Relaxed point defects in Ac2Hf2O7 (Fd-3m)

Each is one defect in a periodic cell, named by the atoms that it adds and removes. Nearby atoms may have rearranged, and its site needn't be the most stable one. Unless it was free, the lattice is the bulk crystal's, which may come from another functional.

N in place of one O atom (Ac16Hf16NO55, charge -1), relaxed in r2SCAN:
88
Lattice="0 10.9667 0 -10.9667 0 0 0 0 10.9667" pbc="T T T"
Hf -5.515 0.048 0.048
Ac -8.171 2.714 0.025
Hf -2.746 2.739 -0.001
Ac -5.481 5.478 0.005
O -1.363 4.108 0.818
O -6.834 9.551 0.801
O -9.613 1.372 1.368
N -6.37 1.37 1.368
O -1.923 1.37 1.368
O -4.095 3.58 1.368
O -9.593 4.667 1.371
O -7.414 6.854 1.368
O -4.113 6.854 1.368
O -0.818 6.854 1.368
O -9.593 9.041 1.366
O -4.094 10.126 1.367
O -6.835 4.157 1.934
O -1.363 9.6 1.917
Ac -8.174 0.026 2.712
Hf -2.746 0.003 2.737
Ac -10.963 2.741 2.737
Hf -5.516 2.692 2.689
Hf -8.222 5.487 2.74
Ac -2.76 5.468 2.743
Ac -5.483 8.231 2.73
Hf 0 8.228 2.738
O -4.094 1.37 3.58
O -9.597 6.855 3.568
O -1.362 0.82 4.105
O -9.047 4.112 4.109
O -4.62 4.134 4.132
O -1.363 4.113 4.11
O -6.855 6.311 4.113
O -1.373 7.4 4.109
O -10.168 9.581 4.124
O -6.845 9.592 4.114
O -3.558 9.597 4.109
O -6.834 1.936 4.155
O -9.593 1.373 4.663
O -4.117 6.867 4.661
Ac -5.482 0.009 5.474
Hf 0.001 0 5.478
Hf -8.221 2.743 5.485
Ac -2.758 2.746 5.468
Hf -5.476 5.475 5.473
Ac 0 5.486 5.481
Ac -8.222 8.228 5.478
Hf -2.741 8.227 5.477
O -6.855 4.116 6.308
O -1.373 9.595 6.305
O -4.116 9.044 6.839
O -9.597 10.137 6.85
O -7.413 1.37 6.851
O -4.113 1.37 6.851
O -0.817 1.37 6.851
O -9.597 3.569 6.853
O -4.116 4.663 6.865
O -9.594 6.854 6.851
O -6.304 6.853 6.852
O -1.921 6.854 6.851
O -1.373 4.113 7.397
O -6.855 9.592 7.394
Ac -5.482 2.732 8.228
Hf 0.001 2.741 8.225
Ac -8.225 5.479 8.225
Hf -2.741 5.481 8.224
Hf -5.476 8.233 8.23
Ac 0 8.224 8.22
Hf -8.221 10.965 8.219
Ac -2.761 10.962 8.237
O -9.593 1.368 9.039
O -4.116 6.84 9.042
O -6.835 0.805 9.549
O -1.363 1.921 9.597
O -10.169 4.127 9.578
O -6.845 4.117 9.589
O -3.558 4.112 9.594
O -1.373 6.309 9.593
O -6.856 7.397 9.59
O -9.047 9.596 9.593
O -4.619 9.574 9.57
O -1.364 9.595 9.592
O -4.095 1.371 10.125
O -9.597 6.852 10.136
Ac -10.962 0.001 10.964
Hf 0.001 5.48 10.964
Hf -8.222 8.221 10.962
Ac -2.759 8.239 10.96

N in place of one O atom (Ac16Hf16NO55, charge +1, atomic moments summing to 1.4 μB), loosely relaxed in r2SCAN:
88
Lattice="0 10.9667 0 -10.9667 0 0 0 0 10.9667" pbc="T T T"
Hf -2.75 2.737 0.008
Ac -5.477 5.471 0.019
Hf -0.014 5.492 0.005
Ac -0.008 10.966 0.006
O -1.375 4.111 0.816
O -6.857 9.619 0.807
O -4.121 10.139 1.344
O -9.558 1.372 1.374
N -6.01 1.37 1.376
O -1.924 1.372 1.374
O -4.122 3.575 1.403
O -9.603 4.659 1.365
O -7.412 6.854 1.373
O -4.118 6.858 1.376
O -0.817 6.854 1.375
O -9.602 9.05 1.383
O -6.862 4.088 1.936
O -1.374 9.6 1.931
Hf -2.749 0.006 2.739
Ac -0.011 2.745 2.738
Ac -5.484 8.243 2.734
Hf -0.013 8.219 2.744
Hf -8.237 5.49 2.751
Ac -2.722 5.517 2.752
Ac -8.357 10.898 2.826
Hf -5.445 2.893 2.894
O -4.121 1.401 3.571
O -9.596 6.857 3.567
O -1.377 0.814 4.115
O -6.861 1.938 4.091
O -9.06 4.114 4.115
O -1.365 4.115 4.115
O -6.853 6.283 4.117
O -1.374 7.405 4.113
O -10.146 9.599 4.114
O -6.866 9.6 4.111
O -3.57 9.608 4.104
O -4.565 4.176 4.181
O -9.602 1.364 4.665
O -4.126 6.881 4.67
Ac -5.484 0.004 5.474
Hf -0.014 0.001 5.493
Ac -2.718 2.748 5.516
Hf -8.236 2.751 5.494
Ac -10.963 5.485 5.495
Hf -5.48 5.514 5.516
Ac -8.213 8.215 5.492
Hf -2.751 8.229 5.483
O -6.851 4.115 6.288
O -1.374 9.6 6.31
O -4.127 9.043 6.831
O -7.413 1.372 6.857
O -4.119 1.37 6.855
O -0.816 1.371 6.858
O -9.597 3.564 6.86
O -4.128 4.668 6.885
O -9.588 6.855 6.857
O -6.324 6.856 6.858
O -1.936 6.856 6.858
O -9.597 10.145 6.856
O -1.375 4.111 7.404
O -6.851 9.597 7.429
Ac -2.718 0.002 8.202
Ac -5.482 2.736 8.236
Hf -0.015 2.742 8.222
Ac -8.216 5.494 8.224
Hf -2.75 5.481 8.231
Ac -10.962 8.222 8.221
Hf -5.479 8.196 8.2
Hf -8.237 10.962 8.222
O -4.126 6.829 9.046
O -9.603 1.381 9.051
O -4.563 9.535 9.535
O -6.862 0.809 9.625
O -1.377 1.932 9.602
O -10.145 4.112 9.601
O -6.864 4.11 9.606
O -3.57 4.102 9.61
O -1.375 6.306 9.603
O -6.853 7.426 9.596
O -9.059 9.598 9.6
O -1.365 9.595 9.598
O -4.121 1.344 10.14
O -9.596 6.852 10.149
Hf -5.446 10.82 10.819
Ac -8.358 2.814 10.892
Hf -8.237 8.219 10.963
Ac -2.72 8.192 10.962

N in place of one O atom (Ac16Hf16NO55, charge +3, atomic moments summing to 1.5 μB), loosely relaxed in r2SCAN:
88
Lattice="0 10.9667 0 -10.9667 0 0 0 0 10.9667" pbc="T T T"
Hf -0.025 5.5 0.014
Hf -8.241 8.25 0.015
Ac -2.706 8.19 0.013
Ac -10.931 10.931 0.012
O -1.472 4.109 0.813
O -6.855 9.701 0.82
N -5.449 1.97 0.988
O -4.594 2.915 1.052
O -1.953 1.384 1.348
O -4.128 10.176 1.35
O -9.552 1.382 1.381
O -9.618 4.662 1.378
O -4.126 6.806 1.382
O -7.403 6.868 1.376
O -0.829 6.857 1.401
O -9.601 9.048 1.403
O -1.379 9.603 1.948
O -6.838 4.061 2.022
Hf -2.749 0.006 2.749
Ac -0.035 2.749 2.726
Ac -5.493 8.264 2.727
Hf -8.242 5.493 2.772
Hf -0.004 8.226 2.757
Ac -8.409 10.885 2.849
Ac -2.657 5.66 2.85
Hf -5.585 2.858 3.143
O -4.176 1.431 3.543
O -9.602 6.858 3.58
O -1.395 0.826 4.118
O -6.922 1.843 4.133
O -9.05 4.111 4.133
O -1.373 4.129 4.115
O -4.58 4.191 4.134
O -6.853 6.302 4.128
O -1.377 7.411 4.125
O -10.155 9.599 4.125
O -6.878 9.598 4.116
O -3.567 9.618 4.118
O -9.624 1.371 4.681
O -4.115 6.883 4.681
Hf -0.015 0.006 5.509
Hf -8.28 2.746 5.539
Ac -2.689 2.744 5.534
Ac -10.954 5.479 5.506
Hf -5.491 5.54 5.541
Ac -8.225 8.207 5.506
Hf -2.748 8.241 5.51
Ac -5.489 10.913 5.53
O -6.835 4.093 6.231
O -1.368 9.593 6.309
O -4.116 1.369 6.838
O -7.418 1.38 6.884
O -0.813 1.383 6.853
O -9.585 3.596 6.878
O -4.123 4.677 6.882
O -9.593 6.848 6.873
O -6.342 6.844 6.877
O -1.94 6.853 6.869
O -4.128 9.033 6.854
O -9.595 10.165 6.872
O -1.369 4.103 7.433
O -6.845 9.596 7.438
Hf -8.229 0.004 8.24
Hf -10.936 2.747 8.191
Ac -5.47 2.73 8.238
Ac -8.239 5.493 8.247
Hf -2.746 5.484 8.239
Hf -5.493 8.191 8.192
Ac 0.001 8.221 8.234
Ac -2.702 10.92 8.155
O -9.57 1.402 9.05
O -4.147 6.824 9.052
O -1.293 1.866 9.569
O -10.172 4.111 9.614
O -6.861 4.113 9.601
O -3.558 4.086 9.648
O -1.383 6.319 9.62
O -6.852 7.428 9.618
O -4.607 9.516 9.565
O -9.059 9.606 9.62
O -1.369 9.594 9.617
O -6.835 0.823 9.664
O -4.002 1.253 9.992
O -9.603 6.86 10.184
Hf -2.592 2.644 10.801
Hf -5.382 10.816 10.796
Ac -8.359 2.819 10.894
Ac -5.561 5.604 10.895

N in place of one O atom (Ac16Hf16NO55, atomic moments summing to 0.7 μB), relaxed in r2SCAN:
88
Lattice="0 10.9667 0 -10.9667 0 0 0 0 10.9667" pbc="T T T"
Ac -5.481 5.474 -0.001
O -1.364 4.106 0.81
O -6.829 9.568 0.8
O -9.625 1.368 1.363
N -6.312 1.366 1.365
O -1.923 1.367 1.362
O -4.102 3.576 1.372
O -9.589 4.655 1.362
O -7.409 6.849 1.361
O -4.111 6.852 1.363
O -0.811 6.85 1.362
O -9.59 9.045 1.363
O -4.105 10.131 1.353
O -6.83 4.129 1.918
O -1.366 9.594 1.913
Hf -2.744 -0.001 2.73
Ac -0.009 2.743 2.737
Hf -8.22 5.484 2.737
Ac -2.735 5.492 2.739
Hf -10.965 8.222 2.732
Ac -5.482 8.234 2.723
Ac -8.265 10.955 2.737
Hf -5.464 2.783 2.777
O -4.105 1.375 3.567
O -9.589 6.853 3.555
O -1.365 0.816 4.101
O -6.828 1.929 4.129
O -9.042 4.11 4.104
O -4.609 4.139 4.134
O -1.368 4.117 4.112
O -6.847 6.298 4.106
O -1.365 7.402 4.102
O -10.146 9.594 4.103
O -6.858 9.603 4.095
O -3.557 9.596 4.1
O -9.589 1.366 4.65
O -4.111 6.863 4.657
Ac -5.481 0.007 5.465
Hf -8.22 2.743 5.479
Ac -2.734 2.746 5.489
Ac -10.956 5.483 5.478
Hf -5.474 5.489 5.484
Ac -8.213 8.222 5.476
Hf -2.739 8.224 5.473
Hf -10.964 10.965 5.474
O -6.848 4.113 6.296
O -1.365 9.594 6.295
O -7.409 1.368 6.846
O -4.11 1.367 6.847
O -0.81 1.367 6.846
O -9.589 3.561 6.849
O -9.583 6.852 6.847
O -6.304 6.851 6.845
O -1.916 6.85 6.846
O -4.11 9.039 6.835
O -9.59 10.142 6.843
O -4.111 4.662 6.858
O -1.366 4.108 7.396
O -6.848 9.59 7.398
Hf -10.965 2.738 8.217
Ac -5.481 2.729 8.227
Ac -8.216 5.48 8.217
Hf -2.738 5.478 8.219
Ac -10.958 8.22 8.215
Hf -5.474 8.213 8.207
Hf -8.221 10.96 8.213
Ac -2.735 10.955 8.204
O -9.591 1.368 9.041
O -4.11 6.839 9.035
O -6.831 0.812 9.567
O -1.364 1.921 9.59
O -10.142 4.108 9.589
O -6.858 4.1 9.598
O -3.558 4.106 9.591
O -1.365 6.3 9.59
O -6.849 7.403 9.583
O -9.043 9.591 9.586
O -4.611 9.564 9.558
O -1.368 9.585 9.582
O -4.102 1.358 10.122
O -9.591 6.848 10.135
Hf -5.465 10.92 10.914
Ac -8.265 2.742 10.951
Hf -2.744 2.736 10.96
Hf -10.964 5.479 10.96
Hf -8.221 8.218 10.954
Ac -2.734 8.208 10.951
Ac -0.009 10.962 10.955

N in place of one O atom (Ac16Hf16NO55, charge +2, atomic moments summing to 0.7 μB), loosely relaxed in r2SCAN:
88
Lattice="0 10.9667 0 -10.9667 0 0 0 0 10.9667" pbc="T T T"
Hf -0.034 5.497 0.015
Ac -2.723 8.21 0.013
Hf -8.239 8.257 0.014
Ac -10.945 10.944 0.012
O -1.49 4.117 0.819
O -6.86 9.713 0.817
N -5.5 1.787 1.131
O -4.558 2.779 1.09
O -9.561 1.388 1.385
O -1.942 1.376 1.356
O -9.626 4.663 1.38
O -4.122 6.814 1.385
O -7.406 6.883 1.379
O -0.82 6.865 1.396
O -9.603 9.052 1.396
O -4.115 10.149 1.355
O -6.853 4.11 2.002
O -1.378 9.608 1.958
Ac -0.052 2.758 2.727
Ac -5.49 8.271 2.721
Hf -2.758 0.012 2.757
Hf -8.243 5.501 2.769
Hf -0.005 8.234 2.758
Ac -2.662 5.651 2.856
Ac -8.391 10.893 2.85
Hf -5.583 2.823 3.032
O -4.154 1.41 3.637
O -9.603 6.866 3.587
O -1.386 0.825 4.115
O -6.935 1.842 4.097
O -9.052 4.12 4.133
O -1.37 4.13 4.118
O -4.56 4.205 4.074
O -6.858 6.311 4.129
O -1.377 7.411 4.124
O -10.147 9.608 4.122
O -6.869 9.599 4.117
O -3.567 9.611 4.116
O -9.629 1.378 4.677
O -4.116 6.891 4.675
Hf -0.015 0.009 5.506
Hf -8.27 2.745 5.52
Ac -2.714 2.745 5.502
Ac -10.964 5.476 5.496
Hf -5.478 5.524 5.51
Ac -8.216 8.214 5.5
Hf -2.748 8.241 5.506
Ac -5.478 10.939 5.514
O -6.832 4.094 6.221
O -1.365 9.592 6.3
O -4.113 1.378 6.836
O -4.127 9.037 6.848
O -7.416 1.379 6.871
O -0.808 1.387 6.854
O -9.585 3.587 6.876
O -4.117 4.668 6.867
O -9.594 6.85 6.868
O -6.317 6.844 6.87
O -1.944 6.855 6.872
O -9.595 10.167 6.871
O -1.365 4.111 7.444
O -6.851 9.591 7.443
Hf -8.227 0.009 8.235
Hf -10.947 2.745 8.208
Ac -8.228 5.49 8.232
Hf -2.75 5.484 8.239
Hf -5.48 8.208 8.208
Ac -0.001 8.226 8.231
Ac -2.707 10.929 8.157
Ac -5.463 2.725 8.251
O -9.575 1.399 9.061
O -4.143 6.829 9.061
O -6.845 0.83 9.644
O -1.312 1.879 9.587
O -10.157 4.111 9.622
O -6.862 4.12 9.601
O -1.381 6.318 9.612
O -6.847 7.418 9.624
O -4.593 9.54 9.568
O -9.06 9.606 9.613
O -1.364 9.593 9.616
O -3.571 4.104 9.651
O -3.994 1.267 9.923
O -9.603 6.862 10.179
Hf -2.665 2.639 10.831
Hf -5.393 10.888 10.829
Ac -8.32 2.808 10.922
Ac -5.543 5.578 10.924
